Relaxed structures from a DFT study of these cases:
- tricarbonyl(trimethylenemethane)ruthenium adsorbed on a full inhibitor layer of acetic acid (bound by AcOH → C2H3O2* + ½ H2; 6.8 per nm²) on bare Co(0001)
- the reaction [C2H3O2]* + Ru(tmm)(CO)3 → [C2H3O2]Ru(tmm)(CO)2* + CO (Ru(tmm)(CO)3 = tricarbonyl(trimethylenemethane)ruthenium) at a full inhibitor layer of acetic acid (bound by AcOH → C2H3O2* + ½ H2; 6.8 per nm²) on bare Co(0001)
- the reaction Ru(tmm)(CO)3 → C7H5O3Ru* + H* (by C-H scission; Ru(tmm)(CO)3 = tricarbonyl(trimethylenemethane)ruthenium) at a full inhibitor layer of acetic acid (bound by AcOH → C2H3O2* + ½ H2; 6.8 per nm²) on bare Co(0001)
- the reaction Ru(tmm)(CO)3 → Ru(tmm)(CO)2* + CO* (Ru(tmm)(CO)3 = tricarbonyl(trimethylenemethane)ruthenium) at a full inhibitor layer of acetic acid (bound by AcOH → C2H3O2* + ½ H2; 6.8 per nm²) on bare Co(0001)
- tricarbonyl(trimethylenemethane)ruthenium adsorbed on a full inhibitor layer of acetic acid (bound by AcOH → C2H3O2* + ½ H2; 6.8 per nm²), less one molecule per cell, on bare Co(0001)
- the reaction Ru(tmm)(CO)3 → C7H5O3Ru* + H* (by C-H scission; Ru(tmm)(CO)3 = tricarbonyl(trimethylenemethane)ruthenium) at a full inhibitor layer of acetic acid (bound by AcOH → C2H3O2* + ½ H2; 6.8 per nm²), less one molecule per cell, on bare Co(0001)
- the reaction Ru(tmm)(CO)3 → Ru(tmm)(CO)2* + CO* (Ru(tmm)(CO)3 = tricarbonyl(trimethylenemethane)ruthenium) at a full inhibitor layer of acetic acid (bound by AcOH → C2H3O2* + ½ H2; 6.8 per nm²), less one molecule per cell, on bare Co(0001)
- the reaction [C2H3O2]* + Ru(tmm)(CO)3 → [C2H3O2]Ru(tmm)(CO)2* + CO (Ru(tmm)(CO)3 = tricarbonyl(trimethylenemethane)ruthenium) at a full inhibitor layer of acetic acid (bound by AcOH → C2H3O2* + ½ H2; 6.8 per nm²), less one molecule per cell, on bare Co(0001)

They can include metastable forms and reference structures, such as a clean host or a free molecule. Learned potentials proposed many of the starting structures, and made any amorphous part.

A slab (C27Co112H36O23Ru, net moment 202.8 μB), relaxed in r2SCAN+rVV10 with the first 56 atoms held:
199
Lattice="13.0347 0 0 -6.5174 11.2884 0 0 0 30" pbc="T T F"
Co 3.724 0.537 6
Co 10.242 0.537 6
Co -0.466 1.344 6
Co 6.052 1.344 6
Co 1.862 2.15 6
Co 8.38 2.15 6
Co 4.19 2.957 6
Co 10.707 2.957 6
Co 0 3.763 6
Co 6.517 3.763 6
Co 2.328 4.569 6
Co 8.845 4.569 6
Co -1.862 5.375 6
Co 4.655 5.375 6
Co 0.465 6.182 6
Co 6.983 6.182 6
Co -3.724 6.988 6
Co 2.793 6.988 6
Co -1.397 7.794 6
Co 5.121 7.794 6
Co 0.931 8.601 6
Co 7.448 8.601 6
Co -3.259 9.407 6
Co 3.259 9.407 6
Co -0.931 10.213 6
Co 5.586 10.213 6
Co -5.121 11.02 6
Co 1.397 11.02 6
Co 5.121 0.269 8.001
Co 11.638 0.269 8.001
Co 0.931 1.075 8.001
Co 7.448 1.075 8.001
Co 3.259 1.881 8.001
Co 9.776 1.881 8.001
Co -0.931 2.688 8.001
Co 5.586 2.688 8.001
Co 1.397 3.494 8.001
Co 7.914 3.494 8.001
Co 3.724 4.3 8.001
Co 10.242 4.3 8.001
Co -0.465 5.107 8.001
Co 6.052 5.107 8.001
Co 1.862 5.913 8.001
Co 8.38 5.913 8.001
Co -2.328 6.719 8.001
Co 4.19 6.719 8.001
Co 0 7.526 8.001
Co 6.517 7.526 8.001
Co -4.19 8.332 8.001
Co 2.328 8.332 8.001
Co -1.862 9.138 8.001
Co 4.655 9.138 8.001
Co 0.466 9.945 8.001
Co 6.983 9.945 8.001
Co -3.724 10.751 8.001
Co 2.793 10.751 8.001
Co 10.257 0.534 10.035
Co -0.469 1.356 10.018
Co 1.891 2.165 10.027
Co 8.381 2.178 10.022
Co 10.732 2.986 10.05
Co 2.338 4.569 10.047
Co 0.461 6.2 10.045
Co 7.008 6.174 10.04
Co 2.818 7 10.024
Co 7.467 8.616 10.033
Co 3.281 9.431 10.042
Co 3.737 0.548 10.104
Co 6.036 1.354 10.068
Co 4.208 2.97 10.071
Co -0.002 3.76 10.069
Co 6.533 3.764 10.073
Co 8.859 4.572 10.107
Co -1.864 5.393 10.077
Co 4.651 5.377 10.091
Co -3.701 6.981 10.075
Co -1.391 7.805 10.104
Co 5.114 7.796 10.06
Co 0.915 8.62 10.07
Co -3.225 9.431 10.061
Co -0.918 10.231 10.095
Co 5.61 10.195 10.094
Co -5.105 10.995 10.071
Co 1.408 11.01 10.066
Co 0.945 1.116 11.862
Co 7.459 1.091 11.891
Co 9.797 1.882 11.886
Co 1.893 5.954 11.906
Co 6.549 7.559 11.897
Co -4.175 8.331 11.948
Co 2.341 8.365 11.917
Co 11.674 0.269 11.967
Co 3.19 1.899 12.033
Co -0.93 2.624 12.021
Co 5.586 2.715 12.033
Co 1.387 3.572 12.01
Co 3.685 4.284 12.019
Co 10.281 4.295 12.047
Co -0.436 5.114 11.98
Co 6.069 5.123 11.977
Co 8.368 5.9 12.026
Co 0.02 7.513 12.029
Co 4.627 9.119 12.018
Co -1.857 9.164 12.045
Co -3.729 10.764 12.045
Co 2.825 10.812 12.025
Co 5.15 0.299 12.072
Co 7.943 3.459 12.068
Co -2.316 6.721 12.083
Co 4.286 6.726 12.111
Co 0.519 9.953 12.075
Co 6.97 10.013 12.145
O 2.522 7.106 13.557
O 7.577 8.233 13.611
O 0.551 4.407 13.719
O 5.28 5.934 13.77
O 6.001 10.9 13.798
O 2.559 1.812 13.939
O 5.254 0.484 14.034
O -0.648 2.555 14.047
O 5.597 2.688 13.992
O 8.231 3.188 14.015
O 10.229 4.189 14.003
O 3.605 4.487 14.049
O 8.1 6.107 14.049
O -1.924 9.086 13.979
O 0.835 9.982 14.046
O -4.065 10.864 14.011
O 2.687 11.231 13.988
O -2.32 6.889 14.055
O 0.365 7.305 14.059
O 4.671 9.126 14.06
C 1.542 7.19 14.41
C 7.778 7.239 14.427
C 2.375 0.709 14.545
C -0.058 3.56 14.481
C 4.529 5.18 14.503
C 5.311 10.09 14.523
C 5.425 1.597 14.595
C 9.252 3.66 14.589
C -2.093 8.004 14.596
C 1.735 10.657 14.6
C 1.939 7.125 15.846
C -0.017 3.869 15.943
C 7.592 7.555 15.874
C 1.983 0.797 15.993
H 0.909 0.996 16.022
C 4.854 5.177 15.964
H 2.832 7.732 15.996
H 6.528 7.738 16.048
C 5.303 10.364 15.996
C 5.432 1.637 16.101
C 9.325 3.554 16.088
H 5.857 4.756 16.073
H -0.461 4.857 16.087
H 2.199 6.089 16.077
C -1.998 8.074 16.097
H 8.128 8.474 16.109
C 1.696 10.785 16.1
H 11.432 0.085 16.153
H 9.901 2.659 16.34
H 1.025 3.915 16.266
H 4.874 6.2 16.343
H -0.952 8.262 16.347
H 8.458 0.518 16.391
H 6.406 1.991 16.444
H 4.686 2.354 16.442
H 6.323 10.336 16.378
H 5.223 0.653 16.515
H 2.491 1.627 16.479
H -0.56 3.124 16.52
H 8.331 3.467 16.52
H 9.847 4.419 16.496
H 4.14 4.58 16.527
H 7.935 6.732 16.498
H 1.132 7.45 16.497
H -2.577 8.921 16.468
H 4.686 9.64 16.523
H 2.45 10.127 16.537
H 0.716 10.502 16.478
H -4.329 11.151 16.512
H -2.326 7.146 16.561
O 3.664 8.076 18.509
O 7.062 4.881 18.571
O -4.925 9.442 18.64
C 4.652 7.834 19.036
C 6.751 5.862 19.069
C 7.401 8.678 19.113
Ru 6.246 7.448 20.015
C 5.255 6.412 21.738
H 5.541 5.373 21.846
H 4.198 6.627 21.828
C 7.562 7.115 21.798
C 5.799 8.762 21.774
H 7.9 6.092 21.908
H 8.314 7.882 21.935
H 4.754 9.031 21.865
H 6.511 9.566 21.911
C 6.198 7.427 22.094

A slab (C27Co112H36O23Ru, net moment 202.9 μB), relaxed in r2SCAN+rVV10 with the first 56 atoms held:
199
Lattice="13.0347 0 0 -6.5174 11.2884 0 0 0 30" pbc="T T F"
Co 3.724 0.537 6
Co 10.242 0.537 6
Co -0.466 1.344 6
Co 6.052 1.344 6
Co 1.862 2.15 6
Co 8.38 2.15 6
Co 4.19 2.957 6
Co 10.707 2.957 6
Co 0 3.763 6
Co 6.517 3.763 6
Co 2.328 4.569 6
Co 8.845 4.569 6
Co -1.862 5.375 6
Co 4.655 5.375 6
Co 0.465 6.182 6
Co 6.983 6.182 6
Co -3.724 6.988 6
Co 2.793 6.988 6
Co -1.397 7.794 6
Co 5.121 7.794 6
Co 0.931 8.601 6
Co 7.448 8.601 6
Co -3.259 9.407 6
Co 3.259 9.407 6
Co -0.931 10.213 6
Co 5.586 10.213 6
Co -5.121 11.02 6
Co 1.397 11.02 6
Co 5.121 0.269 8.001
Co 11.638 0.269 8.001
Co 0.931 1.075 8.001
Co 7.448 1.075 8.001
Co 3.259 1.881 8.001
Co 9.776 1.881 8.001
Co -0.931 2.688 8.001
Co 5.586 2.688 8.001
Co 1.397 3.494 8.001
Co 7.914 3.494 8.001
Co 3.724 4.3 8.001
Co 10.242 4.3 8.001
Co -0.465 5.107 8.001
Co 6.052 5.107 8.001
Co 1.862 5.913 8.001
Co 8.38 5.913 8.001
Co -2.328 6.719 8.001
Co 4.19 6.719 8.001
Co 0 7.526 8.001
Co 6.517 7.526 8.001
Co -4.19 8.332 8.001
Co 2.328 8.332 8.001
Co -1.862 9.138 8.001
Co 4.655 9.138 8.001
Co 0.466 9.945 8.001
Co 6.983 9.945 8.001
Co -3.724 10.751 8.001
Co 2.793 10.751 8.001
Co -0.467 1.356 10.026
Co 1.877 2.169 10.03
Co 8.396 2.16 10.024
Co 0.462 6.204 10.042
Co 7.002 6.179 10.037
Co 2.816 6.997 10.023
Co 7.466 8.617 10.032
Co 3.279 9.435 10.047
Co 3.74 0.531 10.069
Co 10.248 0.545 10.06
Co 6.041 1.355 10.066
Co 4.218 2.973 10.06
Co 10.723 2.977 10.071
Co 0.008 3.755 10.099
Co 6.526 3.767 10.058
Co 2.334 4.552 10.066
Co 8.867 4.588 10.069
Co -1.854 5.393 10.068
Co 4.643 5.38 10.094
Co -3.697 6.987 10.08
Co -1.389 7.806 10.105
Co 5.109 7.794 10.07
Co 0.922 8.621 10.071
Co -3.233 9.43 10.059
Co -0.914 10.226 10.096
Co 5.598 10.197 10.086
Co -5.112 11.006 10.077
Co 1.412 11.007 10.071
Co 0.959 1.12 11.903
Co 7.447 1.071 11.891
Co 3.252 1.879 11.945
Co 1.902 5.946 11.895
Co 6.553 7.561 11.903
Co 2.345 8.342 11.922
Co 11.659 0.29 11.97
Co 9.771 1.91 11.996
Co -0.949 2.631 12.02
Co 5.621 2.721 12.046
Co 7.939 3.486 11.96
Co 3.698 4.262 12.027
Co 10.282 4.333 12.018
Co -0.434 5.124 11.976
Co 6.069 5.123 11.973
Co 8.357 5.891 12.014
Co 0.027 7.528 12.029
Co -4.194 8.327 11.96
Co 4.637 9.103 12.024
Co -1.867 9.17 12.041
Co -3.743 10.747 12.03
Co 2.828 10.782 12.038
Co 5.119 0.315 12.056
Co 1.38 3.583 12.133
Co -2.317 6.738 12.083
Co 4.28 6.706 12.131
Co 0.499 9.967 12.077
Co 6.958 10.027 12.112
O 2.037 1.791 13.632
O 2.513 7.105 13.592
O 7.616 8.196 13.647
O 8.731 2.522 13.71
O 0.476 4.427 13.802
O 5.253 5.9 13.797
O 6.016 10.896 13.776
O 5.082 0.555 14.016
O 5.838 2.658 14.041
O 10.126 4.236 14.014
O 8.067 6.041 14.035
O -1.965 9.107 13.974
O 2.763 10.964 14.021
O -0.785 2.602 14.053
O 3.651 4.37 14.071
O -2.34 6.907 14.057
O 0.349 7.338 14.054
O 4.766 9.069 14.067
O 0.712 10.075 14.051
O -4.072 10.924 14.057
C 2.176 0.782 14.44
C 1.512 7.135 14.419
C 7.775 7.176 14.435
C 9.318 3.403 14.452
C -0.231 3.617 14.514
C 4.533 5.12 14.526
C 5.372 10.057 14.516
C 5.479 1.587 14.61
C -2.125 8.027 14.595
C 1.74 10.525 14.617
C 1.967 1.091 15.888
C 8.958 3.398 15.904
H 2.076 5.818 15.945
C 1.849 6.883 15.851
C 7.575 7.457 15.888
H 0.906 1.307 16.034
H 7.875 3.504 15.984
C -0.387 3.98 15.959
H -0.864 4.963 15.996
C 4.83 5.151 15.995
C 5.397 10.342 15.987
H 11.494 0.049 16.145
C 5.546 1.533 16.116
H 2.526 1.991 16.148
H 5.848 4.782 16.137
H 2.746 7.438 16.122
H 6.514 7.659 16.052
C -2.028 8.104 16.095
C 1.767 10.515 16.125
H 8.129 8.356 16.157
H 9.233 2.438 16.348
H -0.977 8.266 16.344
H 6.432 10.356 16.334
H 6.591 1.59 16.426
H 0.593 4.061 16.433
H 9.456 4.213 16.425
H 4.795 6.179 16.357
H 8.668 0.176 16.5
H 2.266 0.254 16.515
H 5.111 0.604 16.48
H 5.031 2.391 16.549
H -0.999 3.247 16.479
H 7.892 6.609 16.492
H 1.019 7.138 16.506
H -2.587 8.967 16.459
H 4.823 9.601 16.539
H 2.452 9.735 16.462
H 0.775 10.319 16.526
H 4.13 4.532 16.553
H -2.38 7.186 16.566
O 3.758 8.012 18.48
O 7.196 4.878 18.579
O -4.875 9.472 18.598
C 4.747 7.795 19.014
C 6.875 5.861 19.069
C 7.474 8.694 19.08
Ru 6.346 7.449 19.998
C 5.376 6.416 21.733
C 5.881 8.774 21.743
H 4.315 6.615 21.823
C 7.671 7.157 21.783
H 4.831 9.027 21.833
H 5.678 5.383 21.853
H 8.025 6.141 21.903
H 8.41 7.938 21.911
H 6.579 9.592 21.87
C 6.302 7.449 22.077

A slab (C27Co112H36O23Ru, net moment 202.9 μB), relaxed in r2SCAN+rVV10 with the first 56 atoms held:
199
Lattice="13.0347 0 0 -6.5174 11.2884 0 0 0 30" pbc="T T F"
Co 3.724 0.537 6
Co 10.242 0.537 6
Co -0.466 1.344 6
Co 6.052 1.344 6
Co 1.862 2.15 6
Co 8.38 2.15 6
Co 4.19 2.957 6
Co 10.707 2.957 6
Co 0 3.763 6
Co 6.517 3.763 6
Co 2.328 4.569 6
Co 8.845 4.569 6
Co -1.862 5.375 6
Co 4.655 5.375 6
Co 0.465 6.182 6
Co 6.983 6.182 6
Co -3.724 6.988 6
Co 2.793 6.988 6
Co -1.397 7.794 6
Co 5.121 7.794 6
Co 0.931 8.601 6
Co 7.448 8.601 6
Co -3.259 9.407 6
Co 3.259 9.407 6
Co -0.931 10.213 6
Co 5.586 10.213 6
Co -5.121 11.02 6
Co 1.397 11.02 6
Co 5.121 0.269 8.001
Co 11.638 0.269 8.001
Co 0.931 1.075 8.001
Co 7.448 1.075 8.001
Co 3.259 1.881 8.001
Co 9.776 1.881 8.001
Co -0.931 2.688 8.001
Co 5.586 2.688 8.001
Co 1.397 3.494 8.001
Co 7.914 3.494 8.001
Co 3.724 4.3 8.001
Co 10.242 4.3 8.001
Co -0.465 5.107 8.001
Co 6.052 5.107 8.001
Co 1.862 5.913 8.001
Co 8.38 5.913 8.001
Co -2.328 6.719 8.001
Co 4.19 6.719 8.001
Co 0 7.526 8.001
Co 6.517 7.526 8.001
Co -4.19 8.332 8.001
Co 2.328 8.332 8.001
Co -1.862 9.138 8.001
Co 4.655 9.138 8.001
Co 0.466 9.945 8.001
Co 6.983 9.945 8.001
Co -3.724 10.751 8.001
Co 2.793 10.751 8.001
Co 10.263 0.537 10.012
Co 10.728 2.983 10.027
Co 0.016 3.76 10.049
Co -1.888 5.387 10.037
Co -3.712 6.995 10.015
Co 0.959 8.601 10.026
Co 7.45 8.605 10.043
Co -3.242 9.433 10.048
Co -0.939 10.226 10.035
Co -5.098 11.022 10.013
Co 1.396 11.044 10.013
Co 3.737 0.567 10.143
Co 6.055 1.338 10.085
Co -0.479 1.352 10.062
Co 1.905 2.191 10.086
Co 8.357 2.166 10.069
Co 4.203 2.968 10.063
Co 6.513 3.772 10.074
Co 8.833 4.545 10.052
Co 2.326 4.583 10.08
Co 4.661 5.388 10.095
Co 0.499 6.209 10.053
Co 6.965 6.194 10.057
Co 2.814 6.983 10.116
Co -1.39 7.808 10.095
Co 5.135 7.795 10.089
Co 3.275 9.371 10.057
Co 5.573 10.214 10.097
Co 0.945 1.092 11.872
Co 9.808 1.878 11.884
Co -0.504 5.146 11.88
Co 8.39 5.895 11.872
Co -4.171 8.322 11.935
Co 0.462 9.928 11.899
Co 7.007 9.974 11.944
Co 2.814 10.742 11.888
Co 7.498 1.028 12.011
Co -0.946 2.711 12.018
Co 5.614 2.684 11.996
Co 3.727 4.275 11.993
Co 10.248 4.317 11.998
Co 6.13 5.103 12.045
Co 1.855 5.924 12.045
Co -0.003 7.534 12.046
Co 6.566 7.559 12.029
Co -1.853 9.182 12.003
Co -3.743 10.72 12.018
Co 5.16 0.276 12.088
Co 11.727 0.261 12.119
Co 1.333 3.515 12.069
Co 7.992 3.457 12.097
Co 4.182 6.697 12.082
Co -2.329 6.759 12.083
Co 2.259 8.372 12.15
Co 4.667 9.082 12.068
Co 3.209 1.849 12.178
H 3.214 9.411 12.878
O 10.087 0.672 13.509
O -0.684 6.338 13.583
H 0.241 9.838 13.61
O -3.47 7.427 13.703
C 1.081 9.063 13.654
O 6.344 10.903 13.784
O 5.72 2.605 13.912
O 3.699 4.303 13.915
O -0.961 2.48 14.006
O 8.398 3.324 14.049
O 1.064 3.41 14.023
O 10.23 4.59 13.98
O 6.57 5.265 13.96
O 6.848 7.479 13.994
O -1.873 8.944 14.019
O -3.952 10.612 13.992
O 5.316 0.421 14.084
O 7.94 0.738 14.067
O 2.856 1.53 14.088
O 1.448 5.977 14.062
O 4.111 6.491 14.051
O 4.888 9.254 14.113
C 9.127 0.615 14.371
C 0.269 6.052 14.421
C -2.754 8.192 14.459
C 5.754 10.038 14.531
C 2.741 0.396 14.627
C 5.592 1.552 14.578
C 0.098 2.845 14.59
C 9.34 3.947 14.599
C 3.877 5.36 14.566
C 6.753 6.36 14.56
C 1.213 8.854 15.007
H 3.268 8.154 15.32
H -0.253 10.332 15.678
C 9.552 0.343 15.777
H -1.025 5.128 15.789
C -0.172 5.807 15.824
C 2.286 8.196 15.787
H 3.25 10.544 15.815
C -3.052 8.128 15.923
H 10.498 0.832 16.009
C 0.298 9.455 16.013
H 7.182 9.545 15.972
C 6.166 9.941 15.965
C 2.862 0.31 16.124
C 5.804 1.714 16.058
C 0.228 2.54 16.058
C 9.44 3.892 16.102
C 3.807 5.215 16.06
C 6.892 6.306 16.056
H -4.098 8.4 16.061
H 0.391 1.466 16.154
H 6.724 2.283 16.193
H 2.022 7.21 16.159
H 2.821 4.821 16.311
H 7.918 6.548 16.328
H -0.522 6.745 16.256
H -2.925 7.104 16.277
H -2.709 11.1 16.34
H 10.224 3.178 16.365
H 4.543 4.474 16.371
H 6.651 5.315 16.428
H 0.629 5.403 16.435
H -0.399 8.729 16.428
H 8.773 0.67 16.466
H 4.984 2.303 16.471
H 1.081 3.057 16.49
H 9.733 4.861 16.503
H 6.242 7.05 16.516
H -2.419 8.805 16.488
H 5.514 9.251 16.492
H 6.173 10.912 16.458
H 5.863 0.766 16.583
H 2.865 1.297 16.576
H -0.684 2.791 16.6
H 8.503 3.572 16.551
H 3.979 6.154 16.579
H -4.45 10.991 16.55
Ru 1.97 9.677 17.376
C 1.247 8.29 18.308
C 3.665 9.557 18.337
C 1.141 11.038 18.505
O 0.786 7.402 18.874
O 4.579 9.38 19.005
O 7.064 0.432 19.206

A slab (C27Co112H36O23Ru, net moment 202.7 μB), relaxed in r2SCAN+rVV10 with the first 56 atoms held:
199
Lattice="13.0347 0 0 -6.5174 11.2884 0 0 0 30" pbc="T T F"
Co 3.724 0.537 6
Co 10.242 0.537 6
Co -0.466 1.344 6
Co 6.052 1.344 6
Co 1.862 2.15 6
Co 8.38 2.15 6
Co 4.19 2.957 6
Co 10.707 2.957 6
Co 0 3.763 6
Co 6.517 3.763 6
Co 2.328 4.569 6
Co 8.845 4.569 6
Co -1.862 5.375 6
Co 4.655 5.375 6
Co 0.465 6.182 6
Co 6.983 6.182 6
Co -3.724 6.988 6
Co 2.793 6.988 6
Co -1.397 7.794 6
Co 5.121 7.794 6
Co 0.931 8.601 6
Co 7.448 8.601 6
Co -3.259 9.407 6
Co 3.259 9.407 6
Co -0.931 10.213 6
Co 5.586 10.213 6
Co -5.121 11.02 6
Co 1.397 11.02 6
Co 5.121 0.269 8.001
Co 11.638 0.269 8.001
Co 0.931 1.075 8.001
Co 7.448 1.075 8.001
Co 3.259 1.881 8.001
Co 9.776 1.881 8.001
Co -0.931 2.688 8.001
Co 5.586 2.688 8.001
Co 1.397 3.494 8.001
Co 7.914 3.494 8.001
Co 3.724 4.3 8.001
Co 10.242 4.3 8.001
Co -0.465 5.107 8.001
Co 6.052 5.107 8.001
Co 1.862 5.913 8.001
Co 8.38 5.913 8.001
Co -2.328 6.719 8.001
Co 4.19 6.719 8.001
Co 0 7.526 8.001
Co 6.517 7.526 8.001
Co -4.19 8.332 8.001
Co 2.328 8.332 8.001
Co -1.862 9.138 8.001
Co 4.655 9.138 8.001
Co 0.466 9.945 8.001
Co 6.983 9.945 8.001
Co -3.724 10.751 8.001
Co 2.793 10.751 8.001
Co 10.254 0.526 10.014
Co 10.723 2.985 10.015
Co -1.878 5.382 10.03
Co 0.504 6.197 10.043
Co -3.721 6.983 10.042
Co 0.956 8.598 10.016
Co 7.45 8.611 10.026
Co -3.241 9.43 10.044
Co -0.93 10.225 10.038
Co -5.093 11.026 10.012
Co 1.41 11.038 10.037
Co 3.744 0.563 10.145
Co 6.059 1.331 10.086
Co -0.481 1.352 10.055
Co 1.909 2.188 10.086
Co 8.354 2.173 10.059
Co 4.209 2.959 10.058
Co 0.017 3.757 10.052
Co 6.523 3.768 10.071
Co 2.328 4.579 10.069
Co 8.828 4.57 10.114
Co 4.666 5.384 10.089
Co 6.991 6.207 10.087
Co 2.824 6.984 10.104
Co -1.388 7.806 10.068
Co 5.123 7.786 10.09
Co 3.279 9.39 10.066
Co 5.571 10.212 10.096
Co 0.943 1.094 11.87
Co 9.813 1.88 11.854
Co -0.495 5.153 11.885
Co -4.176 8.345 11.92
Co 0.47 9.91 11.906
Co 7.001 9.994 11.937
Co 7.493 1.036 12.013
Co -0.949 2.719 12.008
Co 5.625 2.682 11.995
Co 3.72 4.249 11.972
Co 10.265 4.326 11.995
Co 6.085 5.074 12.016
Co 1.875 5.919 12.035
Co -2.335 6.765 12.028
Co -0.011 7.509 11.997
Co 6.54 7.634 12.007
Co -1.834 9.174 11.989
Co -3.732 10.717 12.016
Co 2.771 10.697 11.976
Co 5.171 0.269 12.091
Co 11.717 0.27 12.095
Co 8.013 3.429 12.125
Co 1.334 3.511 12.066
Co 8.353 5.881 12.07
Co 4.21 6.655 12.124
Co 2.259 8.371 12.073
Co 4.629 9.121 12.058
Co 3.208 1.838 12.187
H 3.573 7.995 12.883
O 10.078 0.628 13.436
O -0.61 6.392 13.614
C 1.408 9.241 13.618
H 0.538 9.988 13.621
O 7.152 5.566 13.727
O -3.478 7.44 13.678
O 6.353 10.931 13.753
O 5.775 2.626 13.933
O 3.661 4.159 13.891
O -0.975 2.476 13.995
O 1.063 3.37 14.021
O 10.273 4.638 13.966
O 1.521 5.941 14.029
O 6.759 7.727 14.024
O -1.844 8.926 13.979
O -3.934 10.577 13.992
O 5.355 0.438 14.068
O 7.981 0.801 14.106
O 2.87 1.494 14.096
O 8.473 3.335 14.086
O 4.389 6.247 14.127
O 4.722 9.459 14.078
C 9.182 0.776 14.371
C 0.345 6.025 14.41
C -2.731 8.188 14.43
C 6.907 6.584 14.483
C 5.684 10.121 14.501
C 2.761 0.359 14.633
C 5.647 1.556 14.582
C 0.096 2.801 14.581
C 9.388 4.016 14.613
C 3.973 5.149 14.594
C 1.427 8.843 14.972
H 3.404 7.976 15.275
H -0.281 10.063 15.572
C 9.723 0.848 15.746
H 10.68 1.369 15.729
H -0.901 4.967 15.718
C 2.415 8.066 15.713
C -0.076 5.676 15.8
C -3 8.123 15.898
C 0.353 9.241 15.897
H 7.179 9.72 15.911
C 6.117 9.961 15.92
C 0.242 2.437 16.033
C 6.85 6.336 15.955
C 2.897 0.27 16.128
H 0.414 1.361 16.08
C 5.871 1.653 16.062
C 9.456 4.097 16.117
C 3.847 4.963 16.08
H 2.057 7.118 16.096
H -4.042 8.4 16.063
H 3.421 11.1 16.063
H 6.733 2.297 16.233
H 6.691 5.279 16.151
H -2.864 7.098 16.247
H 2.894 4.474 16.279
H -0.469 6.557 16.306
H -0.241 8.414 16.271
H -2.656 11.092 16.337
H 9.017 1.299 16.434
H 4.635 4.288 16.417
H 9.574 5.135 16.422
H 0.744 5.26 16.376
H 7.795 6.636 16.409
H 6.056 6.933 16.397
H -2.35 8.795 16.448
H 5.559 9.156 16.384
H 6.039 0.675 16.503
H 5.004 2.113 16.536
H 1.095 2.941 16.479
H 10.337 3.557 16.468
H 5.976 10.881 16.489
H 2.873 1.256 16.583
H -0.664 2.657 16.598
H 8.569 3.675 16.582
H 3.918 5.902 16.621
H -4.392 10.928 16.564
Ru 2.022 9.575 17.242
C 3.723 9.588 18.163
C 1.32 8.252 18.307
C 1.288 11.052 18.264
O 4.645 9.487 18.843
O 7.33 0.552 18.949
O 0.872 7.408 18.949
